Relaxed structures from a DFT study of one CO2 molecule in amorphous SiO2 of ordinary density, built by bond switching

They can include metastable forms, forms that only their symmetry keeps from distorting, and reference structures, such as a clean host or a free molecule. Many lattices were held, and may come from another functional. Learned potentials proposed many of the starting structures, and made any amorphous part.

A cell of the film with one added CO2 (1 C, 74 O and 36 Si atoms), relaxed in r2SCAN+rVV10:
111
Lattice="11.7756 0.2864 0.1297 0.2856 11.2206 -0.2458 0.1298 -0.2514 12.2346" pbc="T T T"
O 3.224 4.218 0
Si 11.579 8.247 0.098
O 9.658 4.524 0.342
O 10.299 9.22 0.292
O 1.122 2.707 0.424
O 6.556 5.243 0.631
O 0.369 0.251 0.691
O 5.497 10.93 0.8
Si 8.884 9.698 0.938
O 3.552 1.761 0.956
Si 2.601 3.073 0.963
O 0.873 8.007 1.185
O 8.635 2.315 1.26
O 9.116 11.07 1.741
Si 4.655 0.993 1.866
O 8.329 8.633 2.011
O 5.885 1.984 2.21
Si 6.32 5.254 2.226
O 2.716 6.319 2.169
Si 0.085 0.292 2.306
Si 9.085 1.357 2.461
O 2.517 3.679 2.464
Si 1.385 7.168 2.455
O 4.809 4.886 2.575
O 11.586 10.383 2.742
O 10.656 1.623 2.763
O 0.217 6.088 2.8
O 6.691 6.727 2.752
O 7.183 4.135 3.007
Si 3.273 5.024 2.969
O 1.401 0.719 3.127
O 9.29 6.403 3.08
Si 8.062 7.486 3.106
O 3.995 0.531 3.267
Si 6.756 2.631 3.412
O 8.122 1.787 3.682
O 1.714 8.137 3.702
Si 10.697 6.716 3.814
Si 2.644 0.513 4.147
O 10.651 8.32 4.052
Si 10.949 9.891 4.152
O 9.569 10.631 4.527
O 3.104 5.175 4.556
O 7.897 8.079 4.592
O 2.873 10.297 4.644
O 5.891 2.568 4.781
Si 1.781 9.161 4.951
O 0.315 9.854 5.144
O 10.88 5.975 5.223
O 2.619 1.657 5.29
O 6.872 0.267 5.75
Si 8.642 10.898 5.833
Si 6.156 1.689 6.12
Si 3.181 5.197 6.162
Si 7.981 8.016 6.203
O 2.135 8.37 6.299
Si 3.241 2.101 6.722
O 1.782 5.76 6.743
O 4.285 6.27 6.662
Si 10.581 6.429 6.748
O 8.406 9.517 6.66
O 3.407 3.713 6.751
O 9.078 6.992 6.783
O 6.576 7.485 6.757
O 4.731 1.456 6.857
O 9.186 0.772 6.951
O 7.211 2.498 7.047
Si 1.431 7.262 7.24
O 11.585 7.614 7.256
O 10.771 5.126 7.639
Si 5.56 6.579 7.605
O 2.277 1.618 7.948
Si 8.461 1.876 7.883
O 6.075 5.076 7.998
O 9.361 3.086 8.406
O 1.999 7.518 8.711
Si 10.559 4.081 8.828
O 5.264 7.452 8.944
O 11.872 3.164 8.985
O 7.854 1.038 9.135
O 10.792 10.378 9.116
Si 1.495 2.189 9.257
C 10.221 9.38 9.316
Si 5.913 4.425 9.474
O 9.649 8.381 9.532
O 6.025 2.826 9.688
O 2.43 3.335 9.88
O 4.484 4.918 10.054
O 10.234 4.96 10.146
Si 7.112 1.803 10.349
O 7.1 5.117 10.304
Si 2.139 7.386 10.305
O 1.209 1.059 10.417
Si 5.118 8.04 10.446
O 5.684 9.552 10.6
Si 3.085 4.511 10.74
O 2.138 5.821 10.747
O 3.534 8.044 10.803
O 0.826 8.122 10.913
O 8.237 2.679 11.101
O 6.423 0.713 11.297
O 5.991 7.17 11.516
Si 9.962 5.569 11.626
O 10.725 1.964 11.708
Si 7.081 5.984 11.65
Si 6.493 10.455 11.674
O 8.619 6.488 11.782
Si 0.485 1.259 11.87
O 7.912 9.736 12.017
O 11.183 6.478 12.133
Si 9.399 2.752 12.206

A cell of the film with one added CO2 (1 C, 74 O and 36 Si atoms), relaxed in r2SCAN+rVV10:
111
Lattice="11.7756 0.2864 0.1297 0.2856 11.2206 -0.2458 0.1298 -0.2514 12.2346" pbc="T T T"
O 3.251 4.202 0.001
Si 11.58 8.247 0.083
O 9.627 4.543 0.322
O 10.293 9.198 0.303
O 1.129 2.725 0.427
O 6.598 5.262 0.627
O 0.363 0.269 0.694
O 5.492 10.917 0.806
Si 8.882 9.7 0.931
O 3.544 1.744 0.961
Si 2.613 3.068 0.967
O 0.873 7.995 1.172
O 8.639 2.329 1.26
O 9.122 11.078 1.723
Si 4.652 0.981 1.87
O 8.314 8.649 2.017
O 5.879 1.98 2.204
Si 6.332 5.259 2.217
O 2.72 6.315 2.159
Si 0.083 0.298 2.311
Si 1.388 7.164 2.447
Si 9.086 1.362 2.455
O 2.531 3.676 2.466
O 4.817 4.889 2.54
O 11.581 10.386 2.733
O 10.655 1.629 2.77
O 0.227 6.079 2.804
O 6.69 6.729 2.759
O 7.183 4.132 3.001
Si 3.286 5.025 2.958
O 9.299 6.406 3.032
O 1.401 0.714 3.135
Si 8.068 7.485 3.096
O 3.995 0.526 3.276
Si 6.753 2.629 3.403
O 8.117 1.783 3.675
O 1.718 8.138 3.687
Si 10.693 6.715 3.793
O 10.654 8.319 4.028
Si 10.949 9.888 4.143
Si 2.643 0.502 4.156
O 3.135 5.173 4.546
O 9.571 10.627 4.533
O 7.932 8.043 4.598
O 2.874 10.285 4.652
O 5.887 2.565 4.771
Si 1.78 9.148 4.95
O 0.315 9.844 5.132
O 10.833 5.979 5.209
O 2.617 1.644 5.302
O 6.88 0.267 5.746
Si 8.64 10.882 5.839
Si 6.161 1.688 6.109
Si 3.178 5.189 6.153
Si 7.981 7.997 6.209
O 2.126 8.338 6.288
Si 3.25 2.095 6.726
O 3.411 3.707 6.746
O 1.766 5.737 6.712
O 4.266 6.269 6.672
Si 10.566 6.409 6.745
O 6.564 7.466 6.735
O 8.389 9.502 6.654
O 9.067 6.983 6.833
O 4.742 1.454 6.855
O 9.186 0.74 6.983
O 7.223 2.501 7.026
Si 1.422 7.236 7.234
O 11.576 7.579 7.268
O 10.758 5.082 7.603
Si 5.551 6.573 7.599
Si 8.445 1.862 7.885
O 2.302 1.617 7.966
O 6.065 5.069 7.993
O 0.486 10.136 8.169
O 9.358 3.056 8.422
O 2.008 7.453 8.706
Si 10.56 4.057 8.81
O 5.276 7.454 8.936
O 11.87 3.134 8.962
O 7.808 1.035 9.125
C 11.393 10.482 9.078
Si 1.499 2.187 9.259
Si 5.899 4.423 9.471
O 6.003 2.826 9.696
O 2.403 3.349 9.896
O 10.526 10.554 9.859
O 4.469 4.924 10.044
O 10.252 4.955 10.122
O 7.09 5.111 10.295
Si 2.142 7.377 10.303
O 1.198 1.06 10.425
Si 7.092 1.799 10.352
Si 5.119 8.044 10.436
O 5.68 9.556 10.596
Si 3.083 4.513 10.753
O 2.142 5.825 10.792
O 3.534 8.05 10.787
O 0.83 8.132 10.899
O 8.228 2.668 11.093
O 6.408 0.716 11.312
O 5.992 7.172 11.506
Si 9.966 5.573 11.597
Si 7.09 5.994 11.631
O 10.731 2.002 11.71
O 8.631 6.512 11.716
Si 6.488 10.451 11.677
Si 0.481 1.281 11.882
O 7.902 9.726 12.018
O 11.191 6.477 12.1
Si 9.386 2.764 12.199

A cell of the film with one added CO2 (1 C, 74 O and 36 Si atoms), relaxed in r2SCAN+rVV10:
111
Lattice="11.7756 0.2864 0.1297 0.2856 11.2206 -0.2458 0.1298 -0.2514 12.2346" pbc="T T T"
O 3.256 4.201 0.007
Si 11.593 8.221 0.106
O 10.295 9.17 0.276
O 1.108 2.75 0.404
O 9.643 4.509 0.352
O 6.576 5.253 0.619
O 0.36 0.297 0.704
O 5.496 10.926 0.777
O 3.5 1.723 0.936
Si 8.885 9.656 0.919
Si 2.596 3.067 0.957
O 8.618 2.264 1.216
O 0.859 7.997 1.216
O 9.152 11.024 1.716
Si 4.62 0.972 1.842
O 8.321 8.597 1.998
O 5.811 2.003 2.194
Si 6.328 5.238 2.213
O 2.714 6.308 2.172
Si 0.077 0.338 2.318
Si 9.056 1.32 2.43
O 2.526 3.666 2.46
Si 1.38 7.147 2.476
O 4.814 4.881 2.557
O 10.615 1.637 2.777
O 0.219 6.055 2.818
O 6.696 6.701 2.769
O 11.614 10.418 2.753
O 7.187 4.1 2.97
Si 3.281 5.013 2.964
O 1.382 0.789 3.144
O 9.294 6.371 3.087
Si 8.069 7.46 3.107
O 3.968 0.477 3.233
Si 6.72 2.612 3.388
O 8.046 1.704 3.621
O 1.7 8.099 3.739
Si 10.696 6.729 3.81
O 10.632 8.341 3.955
Si 2.634 0.517 4.14
Si 10.936 9.902 4.132
O 9.557 10.641 4.515
O 3.114 5.16 4.551
O 7.926 8.053 4.595
O 2.818 10.3 4.629
O 5.886 2.582 4.778
Si 1.752 9.152 4.966
O 9.556 3.508 5.191
O 2.696 1.65 5.283
O 10.897 6.069 5.256
O 12.05 10.103 5.288
C 10.665 3.197 5.391
O 11.768 2.881 5.61
O 6.872 0.297 5.757
Si 8.634 10.909 5.826
Si 6.168 1.723 6.127
Si 3.166 5.201 6.157
Si 7.976 8.022 6.208
O 2.122 8.397 6.331
O 8.374 9.532 6.642
Si 3.258 2.109 6.728
O 1.766 5.781 6.719
O 4.27 6.274 6.659
O 6.567 7.478 6.738
O 3.382 3.725 6.765
Si 10.582 6.475 6.791
O 9.078 7.031 6.843
O 9.198 0.778 6.939
O 4.759 1.501 6.895
O 7.233 2.529 7.045
Si 1.438 7.272 7.268
O 11.591 7.631 7.337
O 10.76 5.134 7.635
Si 5.551 6.578 7.594
O 2.289 1.605 7.942
Si 8.475 1.886 7.872
O 6.067 5.075 7.988
O 9.412 3.067 8.401
O 2.047 7.49 8.727
Si 10.586 4.086 8.83
O 5.27 7.452 8.934
O 11.917 3.2 8.985
O 7.862 1.047 9.118
Si 1.524 2.192 9.253
Si 5.924 4.428 9.467
O 6.024 2.828 9.681
O 2.486 3.312 9.881
O 4.508 4.932 10.071
O 10.255 4.952 10.154
Si 7.113 1.803 10.333
O 7.121 5.118 10.285
Si 2.164 7.361 10.323
O 1.211 1.066 10.414
Si 5.133 8.036 10.438
O 5.687 9.554 10.579
Si 3.114 4.498 10.748
O 2.151 5.794 10.761
O 3.558 8.018 10.825
O 0.855 8.096 10.935
O 8.235 2.69 11.077
O 6.439 0.707 11.285
O 6.028 7.179 11.499
Si 9.981 5.55 11.639
Si 7.105 5.984 11.634
O 10.724 1.976 11.679
Si 6.499 10.448 11.658
O 8.647 6.488 11.758
Si 0.482 1.286 11.862
O 7.905 9.711 12.011
O 11.21 6.444 12.148
Si 9.388 2.742 12.189

A cell of the film with one added CO2 (1 C, 74 O and 36 Si atoms), relaxed in r2SCAN+rVV10:
111
Lattice="11.7756 0.2864 0.1297 0.2856 11.2206 -0.2458 0.1298 -0.2514 12.2346" pbc="T T T"
O 3.238 4.215 -0.001
Si 11.58 8.244 0.122
O 9.648 4.532 0.333
O 10.284 9.195 0.326
O 1.128 2.716 0.412
O 6.598 5.265 0.629
O 0.366 0.264 0.693
O 5.517 10.94 0.81
O 3.555 1.755 0.948
Si 8.874 9.71 0.945
Si 2.609 3.07 0.955
O 0.835 7.99 1.242
O 8.635 2.332 1.262
O 9.12 11.089 1.727
Si 4.661 1 1.867
O 8.275 8.676 2.028
O 5.883 2.002 2.208
Si 6.328 5.263 2.219
O 2.718 6.314 2.173
Si 0.088 0.306 2.309
Si 9.088 1.372 2.459
O 2.525 3.67 2.457
O 4.815 4.884 2.536
Si 1.385 7.151 2.491
O 11.592 10.397 2.744
O 10.658 1.638 2.764
O 6.681 6.735 2.763
O 0.243 6.048 2.86
O 7.189 4.147 3.008
Si 3.284 5.015 2.957
O 9.306 6.432 2.973
O 1.405 0.734 3.127
Si 8.062 7.489 3.089
O 4 0.54 3.268
Si 6.758 2.644 3.41
O 8.122 1.796 3.681
O 1.733 8.118 3.734
Si 10.677 6.71 3.788
O 10.672 8.315 4.027
Si 2.647 0.519 4.146
Si 10.958 9.887 4.147
O 3.134 5.148 4.546
O 9.573 10.623 4.52
O 7.961 8.013 4.605
O 2.874 10.302 4.64
O 5.893 2.583 4.779
Si 1.791 9.163 4.965
O 0.32 9.85 5.144
O 10.73 5.954 5.2
O 2.625 1.66 5.292
O 6.879 0.281 5.736
Si 8.643 10.899 5.821
Si 6.163 1.7 6.114
Si 3.181 5.19 6.152
Si 7.977 8.007 6.217
O 2.153 8.394 6.326
O 8.386 9.52 6.637
Si 3.247 2.1 6.724
O 1.78 5.766 6.709
O 4.279 6.265 6.651
Si 10.559 6.432 6.734
O 6.553 7.483 6.725
O 3.398 3.713 6.762
O 9.193 0.764 6.947
O 4.742 1.466 6.856
O 9.065 7.016 6.887
O 7.225 2.506 7.038
Si 1.423 7.263 7.225
O 11.59 7.618 7.152
O 10.794 5.14 7.635
Si 5.547 6.586 7.595
O 2.288 1.604 7.949
Si 8.473 1.88 7.872
O 6.077 5.088 7.994
O 9.386 3.086 8.387
O 1.937 7.49 8.72
Si 10.579 4.084 8.814
O 5.223 7.458 8.923
O 11.893 3.171 8.975
O 7.871 1.044 9.128
Si 1.508 2.185 9.255
O 7.903 8.326 9.314
Si 5.917 4.427 9.465
C 9.054 8.245 9.491
O 6.031 2.826 9.672
O 10.205 8.154 9.659
O 2.453 3.318 9.883
O 4.492 4.918 10.055
O 10.246 4.957 10.137
Si 7.114 1.802 10.338
O 7.111 5.109 10.295
Si 2.129 7.374 10.312
O 1.2 1.055 10.412
Si 5.112 8.041 10.431
O 5.645 9.561 10.618
Si 3.094 4.507 10.739
O 2.134 5.804 10.744
O 3.532 8.024 10.793
O 0.866 8.134 10.978
O 8.235 2.677 11.096
O 6.423 0.709 11.281
O 5.997 7.169 11.493
Si 9.98 5.569 11.617
Si 7.093 5.992 11.63
O 10.724 1.972 11.705
O 8.638 6.506 11.732
Si 6.487 10.455 11.67
Si 0.484 1.266 11.868
O 7.913 9.736 12.005
O 11.198 6.469 12.137
Si 9.395 2.758 12.201

A cell of the film with one added CO2 (1 C, 74 O and 36 Si atoms), relaxed in r2SCAN+rVV10:
111
Lattice="11.7756 0.2864 0.1297 0.2856 11.2206 -0.2458 0.1298 -0.2514 12.2346" pbc="T T T"
O 3.25 4.204 -0.006
Si 11.616 8.25 0.085
O 9.714 4.529 0.323
O 10.332 9.212 0.295
O 1.162 2.681 0.43
O 6.654 5.18 0.634
O 0.393 0.229 0.685
O 5.544 10.932 0.838
Si 8.928 9.705 0.947
O 3.6 1.764 0.976
Si 2.636 3.066 0.969
O 0.905 7.998 1.177
O 8.695 2.374 1.316
O 9.154 11.103 1.706
Si 4.704 1.003 1.891
O 8.386 8.667 2.056
O 5.938 1.993 2.223
Si 6.377 5.239 2.221
O 2.767 6.333 2.165
Si 0.119 0.266 2.301
Si 9.134 1.37 2.482
O 2.553 3.692 2.462
O 4.854 4.887 2.53
Si 1.435 7.181 2.453
O 6.746 6.729 2.702
O 11.606 10.36 2.73
O 10.709 1.61 2.784
O 0.283 6.094 2.828
Si 3.326 5.033 2.953
O 9.355 6.404 3.026
O 1.45 0.675 3.106
O 7.22 4.144 3.056
Si 8.116 7.472 3.096
O 4.045 0.553 3.296
Si 6.802 2.633 3.436
O 8.167 1.786 3.707
O 1.77 8.172 3.681
Si 10.738 6.713 3.808
Si 2.676 0.516 4.15
O 10.693 8.312 4.076
Si 10.983 9.886 4.152
O 3.195 5.187 4.545
O 9.603 10.634 4.513
O 7.946 7.986 4.608
O 2.924 10.313 4.676
O 5.923 2.564 4.794
Si 1.823 9.173 4.951
O 0.357 9.869 5.131
O 10.865 5.959 5.215
O 2.604 1.684 5.268
O 6.898 0.253 5.718
Si 8.666 10.885 5.818
Si 6.165 1.656 6.117
Si 3.231 5.202 6.151
Si 8.026 7.986 6.22
O 2.166 8.362 6.288
O 8.456 9.494 6.619
Si 3.238 2.112 6.698
O 3.449 3.716 6.739
O 1.818 5.755 6.702
O 4.321 6.272 6.689
Si 10.616 6.414 6.748
O 4.715 1.427 6.817
O 9.111 6.972 6.847
O 6.614 7.471 6.783
O 9.198 0.763 6.946
O 7.193 2.45 7.084
Si 1.465 7.25 7.226
O 11.623 7.597 7.241
O 10.841 5.102 7.622
Si 5.603 6.558 7.629
O 2.274 1.636 7.923
Si 8.478 1.861 7.889
O 6.059 10.377 7.947
O 6.109 5.047 8.004
C 4.908 10.29 8.118
O 3.757 10.188 8.297
O 9.367 3.101 8.372
O 2.043 7.479 8.698
Si 10.579 4.07 8.81
O 11.869 3.131 9.003
O 5.321 7.426 8.979
O 7.94 1.034 9.173
Si 1.505 2.171 9.253
Si 5.941 4.388 9.477
O 6.059 2.789 9.701
O 2.447 3.307 9.88
O 4.507 4.883 10.045
O 10.252 4.968 10.118
O 7.128 5.083 10.303
Si 2.162 7.355 10.293
O 1.226 1.037 10.413
Si 7.154 1.775 10.37
Si 5.143 7.981 10.495
Si 3.104 4.487 10.732
O 2.147 5.787 10.73
O 5.684 9.5 10.677
O 3.559 7.981 10.824
O 0.866 8.115 10.902
O 8.253 2.66 11.147
O 6.446 0.669 11.29
Si 10.004 5.568 11.604
O 6.013 7.106 11.557
O 10.752 1.95 11.724
Si 7.127 5.94 11.655
Si 6.522 10.427 11.707
O 8.655 6.484 11.751
Si 0.514 1.242 11.872
O 7.935 9.7 12.038
O 11.22 6.482 12.107
Si 9.437 2.756 12.226

A cell of the film with one added CO2 (1 C, 74 O and 36 Si atoms), relaxed in r2SCAN+rVV10:
111
Lattice="11.4902 0.0023 0.0494 0.0017 11.7105 0.0344 0.0495 0.0341 11.5699" pbc="T T T"
O 4.96 4.172 0.239
O 2.559 5.847 0.212
Si 6.073 7.619 0.215
O 0.728 7.677 0.266
Si 1.257 2.072 0.356
Si 4.318 2.682 0.39
O 2.733 2.702 0.641
O 1.327 0.517 0.824
O 5.101 6.685 1.105
O 0.194 2.986 1.179
Si 8.127 4.185 1.168
Si 1.539 6.613 1.219
O 7.092 8.393 1.161
Si 6.79 1.509 1.445
Si 5.333 5.146 1.492
O 5.227 1.997 1.584
O 7.914 2.652 1.597
O 9.608 4.672 1.563
O 6.916 5.018 1.872
O 0.578 5.51 1.918
O 9.273 9.319 2.03
Si 11.079 4.232 2.086
O 2.387 7.458 2.334
Si 1.254 11.534 2.31
Si 7.839 8.723 2.521
O 2.163 10.185 2.484
O 7.132 0.495 2.628
O 11.198 11.09 2.605
O 4.339 4.702 2.662
O 0.168 8.5 2.806
Si 10.545 9.648 2.952
Si 1.743 8.729 3.114
O 1.718 0.982 3.293
O 7.067 9.797 3.436
O 7.958 7.415 3.463
O 10.876 3.788 3.638
Si 7.145 11.304 3.994
O 3.386 2.814 4.247
Si 4.186 4.21 4.18
O 10.074 9.633 4.486
Si 2.435 1.571 4.605
O 8.349 3.756 4.553
O 1.953 8.762 4.713
O 5.675 4.03 4.775
Si 9.92 3.602 4.938
O 3.323 5.367 4.887
O 5.819 11.575 4.862
O 8.468 11.578 4.913
Si 8.23 7.172 5.036
O 9.831 6.918 5.144
O 3.281 0.383 5.274
Si 7.108 4.326 5.443
Si 9.792 10.823 5.522
O 1.284 2.047 5.634
O 7.356 5.921 5.579
O 0.886 6.224 5.643
O 10.116 2.183 5.65
O 4.155 9.623 5.675
O 11.162 11.654 5.739
Si 4.534 11.203 5.75
O 7.79 8.432 5.954
O 10.357 4.615 6.121
Si 2.41 5.899 6.096
Si 10.833 6.151 6.149
Si 2.8 8.83 6.096
Si 11.396 1.441 6.276
O 3.064 7.305 6.593
O 7.116 3.597 6.889
O 9.547 10.137 6.958
O 2.391 4.73 7.207
Si 8.245 9.242 7.282
O 2.036 9.605 7.313
O 4.827 11.498 7.314
O 10.643 6.762 7.631
O 4.625 3.377 7.704
O 7.146 10.34 7.658
O 11.446 1.521 7.897
Si 6.172 3.388 8.182
Si 3.126 3.697 8.213
O 2.408 2.265 8.301
Si 5.7 10.556 8.295
O 8.573 8.22 8.469
O 5.083 9.062 8.464
Si 9.548 6.981 8.801
Si 1.187 1.403 8.912
Si 1.754 9.957 8.884
O 6.631 2.027 8.955
O 8.634 5.676 8.976
O 1.563 11.544 9.058
O 6.28 4.65 9.182
O 0.491 9.122 9.484
O 3.066 4.456 9.647
O 1.382 6.583 9.572
O 3.948 6.954 9.683
O 5.758 11.333 9.7
Si 4.281 8.537 9.765
O 2.966 9.465 9.849
Si 7.443 5.367 10.022
Si 6.028 1.123 10.166
Si 2.766 5.951 10.167
O 10.344 7.241 10.179
Si 0.394 7.691 10.26
O 0.871 2.054 10.363
O 8.524 10.186 10.534
O 4.642 1.853 10.613
O 6.916 6.734 10.707
C 9.32 10.952 10.914
O 8.014 4.356 11.138
O 5.203 8.76 11.065
O 10.12 11.719 11.284
O 6.978 0.988 11.483

A cell of the film with one added CO2 (1 C, 74 O and 36 Si atoms), relaxed in r2SCAN+rVV10:
111
Lattice="11.4902 0.0023 0.0494 0.0017 11.7105 0.0344 0.0495 0.0341 11.5699" pbc="T T T"
O 4.946 4.171 0.238
O 2.56 5.833 0.21
Si 6.039 7.631 0.241
O 0.725 7.659 0.269
Si 1.246 2.056 0.363
Si 4.301 2.68 0.394
O 2.715 2.693 0.654
O 1.292 0.5 0.833
O 5.08 6.685 1.128
O 0.171 2.974 1.174
Si 8.135 4.217 1.157
Si 1.542 6.597 1.218
O 7.065 8.407 1.177
Si 6.778 1.525 1.432
O 7.906 2.673 1.527
Si 5.321 5.142 1.494
O 5.216 2.012 1.59
O 9.609 4.675 1.607
O 6.909 5.026 1.86
O 0.593 5.49 1.928
Si 11.083 4.222 2.107
O 9.271 9.248 2.057
O 2.394 7.445 2.328
Si 1.235 11.511 2.317
Si 7.813 8.726 2.543
O 2.154 10.169 2.482
O 7.124 0.553 2.649
O 11.181 11.053 2.6
O 4.336 4.693 2.667
O 0.173 8.471 2.833
Si 10.538 9.608 2.967
Si 1.75 8.709 3.115
O 1.702 0.963 3.293
O 7.073 9.839 3.436
O 7.864 7.431 3.508
O 10.892 3.782 3.665
Si 7.151 11.342 3.999
O 3.419 2.773 4.226
Si 4.19 4.188 4.181
O 10.064 9.625 4.501
Si 2.452 1.547 4.59
O 8.36 3.745 4.576
O 1.982 8.741 4.708
O 5.683 4.028 4.771
O 3.295 5.319 4.892
O 5.837 11.585 4.897
O 8.492 11.617 4.89
Si 9.932 3.61 4.967
O 9.825 6.883 5.064
Si 8.222 7.163 5.057
O 3.281 0.342 5.25
Si 7.11 4.316 5.457
Si 9.803 10.85 5.503
O 1.32 2.047 5.63
O 7.359 5.909 5.608
O 10.15 2.204 5.701
O 0.877 6.237 5.661
O 4.183 9.597 5.676
O 11.19 11.663 5.685
Si 4.54 11.184 5.756
O 7.852 8.398 6.039
Si 2.398 5.878 6.102
Si 10.814 6.182 6.134
Si 2.825 8.802 6.091
O 10.346 4.638 6.153
Si 11.437 1.429 6.266
O 3.084 7.275 6.586
O 7.11 3.584 6.899
O 9.548 10.213 6.957
O 2.36 4.716 7.217
Si 8.27 9.302 7.317
O 2.046 9.574 7.3
O 4.786 11.476 7.329
O 10.564 6.876 7.57
O 7.127 10.375 7.635
O 4.621 3.417 7.689
O 11.51 1.463 7.886
Si 6.163 3.376 8.189
Si 3.122 3.696 8.216
O 2.446 2.244 8.319
Si 5.685 10.547 8.299
O 5.109 9.036 8.474
O 8.621 8.389 8.591
Si 9.533 7.071 8.802
Si 1.24 1.359 8.915
O 6.556 1.989 8.938
O 9.26 2.894 8.935
O 8.552 5.803 8.916
Si 1.764 9.918 8.872
C 10.188 3.591 9.035
O 11.124 4.287 9.146
O 1.621 11.507 9.06
O 6.291 4.618 9.212
O 0.487 9.108 9.473
O 1.423 6.611 9.56
O 3.062 4.442 9.654
O 3.989 6.92 9.693
O 5.742 11.3 9.715
Si 4.293 8.509 9.766
O 2.964 9.409 9.835
Si 7.424 5.42 10.011
Si 5.994 1.099 10.172
Si 2.781 5.942 10.167
O 10.366 7.2 10.173
Si 0.407 7.681 10.258
O 0.871 1.99 10.366
O 4.608 1.83 10.628
O 6.864 6.764 10.707
O 8.091 4.469 11.129
O 5.17 8.77 11.091
O 6.945 0.972 11.485

A cell of the film with one added CO2 (1 C, 74 O and 36 Si atoms), relaxed in r2SCAN+rVV10:
111
Lattice="11.4902 0.0023 0.0494 0.0017 11.7105 0.0344 0.0495 0.0341 11.5699" pbc="T T T"
O 4.966 4.173 0.245
O 2.565 5.825 0.202
Si 6.042 7.635 0.233
O 0.747 7.668 0.245
Si 1.265 2.078 0.354
Si 4.32 2.686 0.4
O 2.737 2.699 0.666
O 1.288 0.519 0.819
O 5.09 6.685 1.125
O 0.194 2.994 1.162
Si 8.132 4.208 1.153
Si 1.55 6.605 1.205
O 7.067 8.412 1.172
Si 6.785 1.522 1.454
Si 5.339 5.147 1.502
O 5.222 2.005 1.598
O 7.906 2.671 1.558
O 9.613 4.679 1.567
O 6.923 5.03 1.876
O 0.587 5.51 1.915
Si 11.083 4.235 2.083
O 9.267 9.271 2.056
O 2.401 7.456 2.312
Si 1.238 11.527 2.304
Si 7.815 8.727 2.539
O 2.157 10.184 2.464
O 11.183 11.069 2.587
O 7.138 0.54 2.659
O 4.354 4.693 2.672
O 0.178 8.486 2.804
Si 10.544 9.623 2.955
Si 1.754 8.722 3.095
O 1.708 0.971 3.288
O 7.065 9.827 3.442
O 7.887 7.427 3.497
O 10.882 3.787 3.636
Si 7.156 11.329 4.01
O 3.403 2.793 4.236
Si 4.193 4.196 4.187
O 10.094 9.629 4.496
Si 2.443 1.558 4.594
O 8.355 3.753 4.563
O 1.984 8.751 4.689
O 5.678 4.023 4.796
Si 9.93 3.609 4.941
O 3.31 5.346 4.883
O 5.839 11.593 4.897
O 8.493 11.592 4.907
O 9.83 6.891 5.085
Si 8.226 7.163 5.053
O 3.283 0.364 5.259
Si 7.116 4.316 5.46
Si 9.813 10.833 5.516
O 1.302 2.051 5.628
O 7.361 5.909 5.605
O 10.132 2.192 5.658
O 0.886 6.239 5.664
O 4.181 9.615 5.668
O 11.186 11.663 5.725
Si 4.541 11.2 5.756
O 7.837 8.402 6.02
O 10.367 4.623 6.126
Si 2.412 5.894 6.097
Si 10.822 6.167 6.135
Si 2.822 8.82 6.076
Si 11.415 1.447 6.27
O 3.084 7.297 6.581
O 7.138 3.58 6.905
O 9.562 10.168 6.956
O 2.401 4.726 7.209
Si 8.27 9.28 7.314
O 2.043 9.598 7.282
O 4.799 11.487 7.329
O 10.584 6.822 7.591
O 7.135 10.363 7.627
O 4.645 3.372 7.692
O 11.47 1.529 7.894
Si 6.184 3.382 8.194
Si 3.147 3.688 8.202
O 2.445 2.247 8.274
Si 5.699 10.552 8.294
O 5.112 9.047 8.478
O 8.607 8.337 8.567
Si 9.531 7.033 8.803
Si 1.226 1.393 8.894
O 8.571 5.755 8.934
Si 1.752 9.937 8.852
O 6.632 2.02 8.979
O 1.561 11.525 9.034
O 6.272 4.646 9.191
O 0.499 9.085 9.444
O 3.086 4.437 9.642
O 1.392 6.553 9.556
O 3.953 6.946 9.681
O 5.761 11.32 9.704
O 9.177 11.597 9.684
Si 4.279 8.531 9.764
O 2.965 9.458 9.818
Si 7.418 5.414 10.011
C 9.375 0.957 10.073
Si 6.012 1.109 10.181
Si 2.777 5.933 10.158
O 10.362 7.195 10.174
Si 0.406 7.667 10.241
O 0.932 2.042 10.349
O 9.582 2.025 10.499
O 4.63 1.848 10.624
O 6.868 6.772 10.696
O 8.025 4.437 11.132
O 5.158 8.771 11.092
O 6.95 0.964 11.504
